Relaxed structures: amorphous Si51Ti23Al21B5 oxide

A learned potential made each cell by melting and quenching, and DFT then relaxed it at 0 K.

A cell of the glass, with its volume free (Al8B2O67Si18Ti8), relaxed in r2SCAN+rVV10:
103
Lattice="11.5659 0 0 0 11.5659 0 0 0 11.5659" pbc="T T T"
O 0.251 2.088 0.273
O 5.817 0.058 0.463
O 4.219 4.914 0.457
Si 3.69 6.413 0.494
O 10.606 11.351 0.461
Si 9.672 10.051 0.68
O 8.143 10.504 0.68
Al 3.593 3.392 0.934
O 2.118 6.583 0.986
Si 0.006 0.808 1.224
O 1.527 0.122 1.313
O 4.58 2.131 1.456
O 4.499 7.212 1.662
Si 5.252 0.74 1.79
O 2.279 3.626 2.018
O 10.011 9.331 2.097
O 1.891 9.063 2.36
O 11.249 7.125 2.48
Ti 1.453 7.327 2.512
O 4.131 11.298 2.494
Ti 2.421 10.798 2.552
O 11.031 0.959 2.726
O 6.438 0.953 2.863
Si 4.781 6.509 3.102
Si 9.985 8.046 3.106
O 6.171 5.781 3.191
O 8.519 7.489 3.334
O 3.382 5.596 3.443
Si 2.526 4.177 3.492
O 7.787 3.046 3.858
O 1.715 0.08 4.121
Si 7.101 1.621 4.143
B 8.93 3.772 4.129
O 1.04 4.568 4.118
Al 7.59 6.216 4.138
O 4.588 7.735 4.163
Al 11.503 0.675 4.331
O 10.168 3.128 4.279
O 8.904 5.082 4.26
O 3.222 3.015 4.389
O 1.631 7.615 4.576
O 10.627 8.403 4.581
O 8.282 0.65 4.668
Al 2.445 1.555 4.905
Si 0.003 3.609 4.925
O 0.741 2.126 5.012
O 5.992 1.72 5.356
Ti 3.38 7.741 5.475
Si 0.343 8.133 5.517
O 6.848 6.234 5.745
O 10.474 11.561 5.688
Si 8.943 0.579 6.129
O 0.725 9.517 6.223
O 3.702 9.328 6.278
O 3.328 1.226 6.37
O 11.44 4.099 6.447
O 3.68 6.466 6.622
Ti 5.011 2.312 6.737
O 5.361 4.045 6.684
O 0.229 7.006 6.676
O 9.145 2.011 6.883
Si 6.413 5.35 6.985
Al 11.42 10.746 7.036
O 8.137 11.205 7.119
O 0.908 0.561 7.239
O 7.715 4.536 7.582
O 5.313 10.996 7.597
Si 4.199 9.872 7.703
Ti 2.34 1.043 8.056
O 6.303 1.799 8.163
Ti 8.65 3.177 8.234
Ti 0.143 3.943 8.215
O 5.708 6.184 8.187
Si 0.736 7.022 8.24
Al 6.838 11.532 8.209
O 3.725 2.419 8.381
O 2.236 7.551 8.444
O 2.87 10.63 8.434
Ti 3.945 6.623 8.528
O 10.65 10.341 8.512
O 4.627 8.671 8.71
O 0.718 5.492 8.794
O 1.181 2.564 8.904
O 10.14 3.766 9.014
O 3.49 4.944 9.13
O 11.194 7.824 9.081
B 6.477 2.544 9.385
Si 3.923 3.485 9.601
Si 11.031 9.306 9.688
O 7.771 2.628 9.752
O 7.168 11.231 9.843
O 5.479 3.222 10.004
O 2.062 0.56 10.054
Si 2.315 10.51 10.052
O 0.941 9.744 10.257
Al 4.682 8.773 10.506
Al 1.418 2.102 10.605
O 4.029 7.146 10.644
O 2.953 2.971 10.859
O 10.008 9.157 10.929
O 3.481 9.956 10.954
O 6.196 9.148 11.147
Si 6.846 10.606 11.287

A cell of the glass, with its volume free (Al7BO64Si18Ti8), relaxed in r2SCAN+rVV10:
98
Lattice="11.2332 0 0 0 11.2332 0 0 0 11.2332" pbc="T T T"
O 3.906 2.471 0.046
Si 7.429 0.241 0.077
O 0.804 2.871 0.148
Ti 0.243 4.57 0.052
Al 6.681 5.331 0.121
O 8.839 1.046 0.271
O 6.174 1.176 0.449
Si 10.503 8.109 0.408
O 9.093 7.323 0.525
Ti 10.461 1.71 0.647
O 6.09 3.808 0.669
O 9.84 3.63 0.993
O 7.399 10.198 1.072
O 2.3 0.802 1.315
O 2.538 8.008 1.325
O 0.674 5.383 1.66
O 7.526 5.627 1.751
Si 8.458 6.935 1.987
O 10.986 8.042 1.982
O 11.06 0.997 2.192
Si 1.337 0.4 2.522
Ti 8.917 4.091 2.522
Si 7.473 9.8 2.642
O 7.917 8.24 2.721
Si 2.266 8.748 2.726
O 1.287 10.026 2.669
O 8.205 2.536 2.901
Ti 0.149 6.502 2.909
O 9.526 6.158 2.974
O 6.041 9.867 3.368
O 8.447 10.814 3.434
O 3.597 9.158 3.5
O 10.307 3.92 3.741
O 1.601 7.59 3.693
O 1.831 0.959 3.965
Al 8.214 1.168 3.999
Si 4.887 9.448 4.4
O 0.665 5.687 4.8
O 6.652 1.541 4.909
Si 11.155 4.227 5.059
O 7.728 4.355 5.236
O 0.9 2.954 5.321
O 4.589 10.788 5.312
Si 1.381 1.406 5.438
Al 1.838 6.992 5.365
O 5.262 8.218 5.351
O 9.058 1.772 5.517
O 3.36 6.463 5.845
Al 7.615 2.774 5.868
O 0.165 0.344 5.963
O 8.181 6.921 6.04
Ti 5.573 0.728 6.206
O 5.814 5.769 6.206
Si 7.388 5.526 6.298
O 1.481 8.465 6.279
O 10.312 4.439 6.444
Si 4.775 7.02 6.388
O 10.104 8.973 6.411
O 2.495 1.214 6.56
Ti 0.406 9.746 6.792
Al 10.039 1.162 6.868
O 6.601 10.933 7.172
Ti 8.947 7.916 7.328
O 6.866 2.455 7.374
O 4.738 1.706 7.709
O 9.101 0.131 7.847
O 10.917 2.316 7.814
Si 11.04 3.91 7.817
O 1.259 4.642 7.755
O 7.879 4.983 7.779
O 4.87 7.532 7.891
Al 3.025 1.486 8.174
O 7.882 9.01 8.235
B 5.865 2.354 8.283
Si 7.762 10.616 8.293
O 9.514 6.814 8.646
O 0.353 10.105 8.562
O 3.808 5.138 8.732
Si 2.403 4.478 8.934
Si 8.841 5.369 9.038
O 2.437 2.855 9.077
O 10.248 4.434 9.18
Al 4.46 6.683 9.373
O 2.825 0.47 9.569
O 5.935 2.697 9.557
O 7.277 11.05 9.76
O 3.034 7.478 9.985
Si 0.333 10.322 10.177
O 1.616 5.007 10.274
O 8.137 5.143 10.41
O 0.234 0.648 10.62
O 5.636 6.421 10.594
O 1.641 9.624 10.802
Ti 2.38 1.609 10.887
O 0.489 7.327 10.88
O 10.297 9.536 10.896
Si 2.017 8.052 11.005
Si 5.51 2.559 11.145

A cell of the glass, with its volume free (Al8B2O67Si18Ti8), relaxed in r2SCAN+rVV10:
103
Lattice="11.0543 0 0 0 11.0543 0 0 0 11.0543" pbc="T T T"
Ti 4.019 0.944 0.033
O 0.298 1.95 0.213
O 2.878 2.286 0.287
O 2.68 6.674 0.344
O 5.409 7.39 0.362
O 1.307 4.385 0.624
O 4.475 4.839 0.62
O 8.688 0.56 0.684
Al 9.728 2.052 0.769
Al 7.231 7.465 0.767
O 5.341 1.897 0.973
O 8.822 3.661 1.047
Si 10.583 7.779 1.216
Si 1.726 5.755 1.331
O 3.758 10.796 1.375
O 6.342 10.374 1.455
Ti 5.085 3.484 1.738
O 8.938 7.544 1.655
O 0.388 6.541 1.793
O 10.909 9.145 1.928
O 6.622 4.204 2.397
Si 5.002 10.527 2.377
O 10.024 2.271 2.574
O 6.822 7.58 2.59
O 2.588 5.521 2.656
Ti 8.253 3.444 2.862
O 4.012 3.032 3.131
O 4.738 9.097 3.137
Si 8.379 7.862 3.193
O 5.188 0.583 3.525
O 7.485 1.941 3.507
O 1.451 2.687 3.623
Al 10.678 9.733 3.551
O 0.263 0.243 3.655
Si 0.06 1.818 3.696
Si 5.551 7.859 3.711
O 8.75 9.37 3.697
O 4.613 6.579 3.912
O 8.981 4.509 4.1
Si 3.114 5.928 4.113
Si 2.887 3.044 4.299
O 8.883 6.905 4.296
Si 6.401 1.19 4.429
O 0.129 8.567 4.697
O 2.132 6.946 4.846
O 3.104 4.549 4.942
O 6.578 8.177 4.937
O 10.447 2.196 5.121
O 7.045 0.012 5.248
Si 9.191 5.606 5.302
Al 7.918 9.648 5.36
O 5.821 2.256 5.537
Si 0.714 7.355 5.51
O 3.09 2.101 5.618
O 10.717 6.1 5.715
O 9.448 10.163 6.25
O 7.857 5.94 6.315
Si 10.413 2.914 6.519
O 9.214 4.044 6.498
Al 6.727 7.327 6.65
Ti 4.518 1.884 6.718
O 5.01 6.941 6.756
O 0.732 3.644 6.896
O 7.466 8.9 7.011
O 4.659 0.153 7.091
O 1.147 7.782 7.052
Al 7.664 4.35 7.331
O 5.924 4.476 7.43
O 2.857 9.481 7.403
O 10.013 1.821 7.643
O 2.845 4.942 7.705
Ti 4.548 5.569 7.754
B 1.961 8.594 7.849
Ti 8.954 9.617 7.811
O 7.448 2.38 8.109
Si 1.409 4.371 8.176
O 9.819 8.1 8.211
Si 4.027 10.261 8.264
O 4.73 2.445 8.513
Si 8.848 1.633 8.713
O 6.967 6.978 8.679
O 0.467 5.567 8.757
O 5.108 9.221 8.799
O 8.306 4.972 8.912
O 8.622 0.046 9.015
Ti 0.187 7.34 9.027
O 1.686 8.4 9.174
Si 6.152 2.33 9.255
O 1.571 3.258 9.324
B 7.682 6.092 9.416
O 4.518 6.46 9.439
O 3.495 0.074 9.528
Al 5.829 8.001 9.687
O 6.225 0.834 9.963
O 9.08 2.541 10.026
O 6.487 3.526 10.26
Al 8.118 4.055 10.558
O 7.303 8.811 10.61
O 10.561 7.637 10.689
O 7.707 6.032 10.805
Si 1.465 2.952 10.912
Si 4.218 6.272 11.046
Ti 7.351 10.765 11.03

A cell of the glass, with its volume free (Al6B2O64Si18Ti8), relaxed in r2SCAN+rVV10:
98
Lattice="10.9367 0 0 0 10.9367 0 0 0 10.9367" pbc="T T T"
O 2.159 1.226 0.253
O 3.902 6.972 0.374
Ti 1.678 3.047 0.496
O 2.349 9.339 0.454
Si 9.874 10.798 1.028
O 8.561 6.864 1.104
Si 2.031 10.779 1.066
Si 9.779 7.896 1.209
O 8.772 0.957 1.314
O 6.488 2.11 1.255
O 9.208 9.404 1.54
Al 4.601 6.113 1.742
O 0.463 10.916 1.716
O 5.995 4.945 1.819
O 6.206 9.895 1.991
Ti 7.126 0.57 2.137
Al 7.345 6.173 2.149
O 1.67 3.522 2.247
O 5.877 7.304 2.265
O 10.847 7.595 2.405
O 2.741 0.089 2.545
Ti 5.933 3.15 2.584
O 3.399 5.535 2.833
Si 5.913 8.726 3.065
O 4.035 3.017 3.232
O 5.582 1.183 3.257
Si 2.783 4.13 3.271
Al 0.967 0.365 3.532
O 10.597 1.494 3.611
Ti 3.893 1.03 3.717
O 8.066 5.888 3.663
O 7.901 0.33 3.781
O 7.235 3.283 3.773
Si 0.141 8.195 3.899
O 4.539 8.8 3.936
O 0.701 9.682 4.04
O 7.117 8.575 4.127
Al 8.397 4.423 4.44
O 2.084 1.459 4.485
B 10.011 2.218 4.537
O 9.973 3.611 4.597
O 1.135 7.16 4.666
O 9.662 8.156 4.702
O 2.237 4.032 4.801
O 4.083 0.036 5.209
Si 8.244 8.563 5.238
Si 8.032 0.664 5.328
Si 4.132 9.374 5.423
O 9.295 1.626 5.602
Si 2.056 2.639 5.623
O 2.692 8.843 5.976
O 8.254 10.065 5.994
O 6.799 1.354 6.105
Si 1.857 7.437 6.079
O 8.416 4.783 6.209
O 0.693 2.492 6.429
O 2.985 6.319 6.382
O 3.354 2.379 6.575
O 5.535 5.849 6.553
O 7.867 7.75 6.623
O 5.226 9.046 6.555
Ti 10.339 3.769 6.763
Ti 7.287 5.956 6.997
O 0.65 4.97 7.317
O 0.741 7.462 7.276
Si 4.16 6.017 7.434
Si 6.601 1.356 7.723
O 5.091 0.766 7.916
Si 3.628 1.471 7.888
O 2.451 0.355 8.006
Ti 7.92 9.454 7.97
Al 4.987 8.803 8.248
O 7.664 0.289 8.312
O 9.655 3.294 8.266
O 3.8 4.707 8.277
O 6.768 2.814 8.373
Si 0.564 6.229 8.377
O 4.293 7.213 8.543
O 9.557 9.03 8.546
O 7.164 5.424 8.663
B 2.384 10.128 8.681
O 6.583 8.826 8.928
O 1.214 9.494 9
O 3.546 9.468 9.075
O 3.62 2.373 9.214
O 10.184 5.87 9.227
Si 6.961 3.999 9.491
O 1.764 6.615 9.459
Si 4.001 3.88 9.642
Si 10.673 9.341 9.661
Al 9.793 4.224 9.783
O 5.503 4.086 10.195
Ti 2.879 7.839 10.207
O 10.287 10.73 10.395
O 8.207 3.95 10.475
O 0.169 3.525 10.711
O 10.651 8.15 10.77
O 3.012 4.189 10.876

A cell of the glass, with its volume free (Al8B2O65Si17Ti8), relaxed in r2SCAN+rVV10:
100
Lattice="11.1417 0 0 0 11.1417 0 0 0 11.1417" pbc="T T T"
O 2.487 1.656 0.075
Ti 5.89 6.939 0.139
O 5.042 8.495 0.109
O 8.803 9.408 0.277
O 9.684 1.79 0.742
O 4.768 5.655 0.738
O 2.177 6.113 0.662
O 4.581 0.054 0.764
O 6.561 10.147 1.325
Al 0.495 6.654 1.408
O 7.237 7.622 1.408
Si 7.813 9.169 1.536
Si 3.391 5.553 1.643
Al 8.579 6.413 1.573
O 9.968 7.462 1.755
O 10.936 10.801 1.95
Si 10.405 1.209 2.107
O 2.974 4.076 2.084
O 1.083 8.234 2.086
O 0.482 2.174 2.458
O 0.104 5.334 2.488
Ti 10.762 9.079 2.504
O 7.991 5.298 2.665
Ti 5.221 10.892 2.66
Al 1.814 3.133 2.944
O 3.499 6.595 2.866
O 8.617 9.441 2.891
O 9.243 1.107 3.243
O 5.179 9.178 3.184
O 3.679 0.327 3.414
O 6.588 0.552 3.537
O 7.436 2.98 3.606
Si 7.851 1.484 3.98
Si 8.067 4.412 3.972
Si 11.011 5.042 4.044
Ti 4.182 7.887 3.976
O 2.705 2.287 4.245
B 2.967 0.937 4.372
O 1.18 4.119 4.364
O 9.644 4.267 4.407
O 10.486 8.859 4.489
O 7.935 7.417 4.599
Al 8.607 8.974 4.606
O 2.987 8.81 4.855
O 11.124 6.351 4.983
O 5.342 7.001 5.055
O 7.17 5.016 5.178
Si 6.865 6.582 5.449
O 2.479 0.275 5.491
O 8.099 1.428 5.584
Si 10.991 7.78 5.658
Ti 2.347 3.639 5.848
O 7.926 10.001 5.769
Al 2.22 9.713 6.201
O 2.52 5.367 6.437
O 1.198 8.192 6.44
O 3.739 2.352 6.538
Si 8.255 0.179 6.604
O 9.769 7.9 6.711
O 1.269 2.684 6.799
O 7.011 6.845 7.049
O 9.828 0.07 7.095
Al 2.307 1.239 7.125
B 4.807 1.717 7.095
O 4.592 0.302 7.29
Ti 2.71 6.94 7.391
O 5.902 2.393 7.485
O 3.293 9.147 7.501
O 1.354 10.886 7.487
O 4.443 6.728 7.814
O 7.33 0.394 7.918
O 5.781 8.992 7.993
Si 5.905 7.368 8.086
Si 4.532 10.001 8.102
Si 9.723 8.021 8.332
Ti 10.924 10.878 8.462
O 2.794 1.547 8.845
Si 6.652 1.663 8.77
O 9.731 6.492 8.843
O 10.905 9.068 8.803
O 1.923 6.561 8.896
O 8.412 8.818 8.854
O 0.262 1.532 9.503
O 7.929 2.365 9.459
O 6.345 6.847 9.567
O 9.386 0.08 9.699
O 4.29 10.39 9.694
O 9.963 3.946 9.843
O 5.472 1.582 9.853
Si 1.731 2.244 9.913
O 1.681 3.839 9.885
Si 8.337 10.005 9.964
Ti 9.604 2.161 10.136
Si 9.728 5.516 10.143
O 6.774 10.359 10.093
Al 1.57 5.506 10.23
Al 3.912 0.977 10.395
O 11.119 6.011 10.899
Si 5.473 10.083 11.044
O 8.485 5.78 11.11

A cell of the glass, with its volume free (Al7BO64Si18Ti8), relaxed in r2SCAN+rVV10:
98
Lattice="11.0037 0 0 0 11.0037 0 0 0 11.0037" pbc="T T T"
O 4.16 2.305 0.028
Si 10.36 9.072 0.043
O 1.695 4.494 0.324
O 9.581 4.991 0.442
Ti 3.053 5.692 0.61
O 7.431 6.442 0.694
O 2.275 7.205 1.03
Si 8.43 5.436 1.493
O 10.771 8.624 1.509
Si 4.118 1.981 1.63
Al 10.175 1.785 1.668
O 3.702 0.437 1.83
O 8.466 1.796 2
O 0.079 3.386 1.978
O 7.509 4.211 2.025
O 5.675 2.255 2.092
O 4.094 5.33 2.065
Al 1.313 8.128 2.138
O 2.836 2.769 2.287
O 0.578 1.076 2.463
Si 7.203 2.677 2.466
O 9.069 6.266 2.74
Si 1.285 2.529 2.76
O 2.282 9.358 2.797
Si 3.367 10.463 3.09
O 0.542 7.057 3.4
O 4.811 9.892 3.494
Si 3.994 5.265 3.678
Si 9.95 7.18 3.704
O 9.437 8.68 4.002
O 7.914 11.001 4.096
O 7.172 2.652 4.175
O 4.712 3.953 4.248
O 2.453 5.323 4.156
O 1.202 2.899 4.35
O 2.915 0.34 4.407
O 4.758 6.571 4.372
O 6.769 8.2 4.503
O 7.142 5.449 4.622
Al 6.267 3.978 4.932
Al 5.462 9.392 4.932
Si 6.257 6.719 4.971
O 9.777 2.229 5.089
Ti 1.224 6.175 5.137
Ti 8.322 9.503 5.148
Ti 8.243 1.331 5.211
O 10.069 6.568 5.27
O 0.764 0.528 5.421
B 2.115 0.271 5.496
Si 0.355 2.094 5.469
O 2.05 7.593 5.679
O 6.591 10.037 6.182
O 4.65 8.663 6.293
O 9.004 10.899 6.325
O 0.851 5.171 6.641
O 8.429 8.229 6.639
O 2.635 0.057 6.749
O 6.159 3.978 6.695
O 6.298 6.759 6.663
Si 9.537 7.021 6.795
O 0.691 2.627 6.949
Al 3.249 7.843 6.911
O 7.298 1.685 7.05
O 8.77 5.681 7.365
Ti 6.309 8.593 7.425
O 3.799 6.353 7.584
O 10.705 7.532 7.709
Al 8.165 0.282 7.824
Si 1.027 3.999 7.757
Si 6.45 2.865 7.85
Ti 7.125 5.539 7.988
O 2.279 8.778 8.086
O 2.585 4.059 8.269
Ti 2.075 10.626 8.409
O 5.201 2.15 8.563
O 7.372 9.961 8.655
Si 3.104 5.538 8.779
Al 0.984 7.765 8.83
O 5.17 9.028 8.807
O 7.185 3.914 8.867
O 0.57 0.47 8.959
O 9.035 1.146 8.991
O 0.067 4.04 9.077
O 7.124 7.05 9.108
O 1.779 6.328 9.291
O 3.341 0.41 9.383
Si 4.58 1.337 9.823
Si 6.179 9.845 9.808
Si 10.296 0.824 9.892
O 0.58 8.929 10.018
O 4.085 5.465 10.076
O 5.735 0.285 10.325
O 9.13 8.136 10.504
Si 7.621 7.595 10.604
O 10.55 2.078 10.924
Ti 0.042 4.014 10.923
O 6.666 8.865 10.984
O 9.941 10.663 10.995
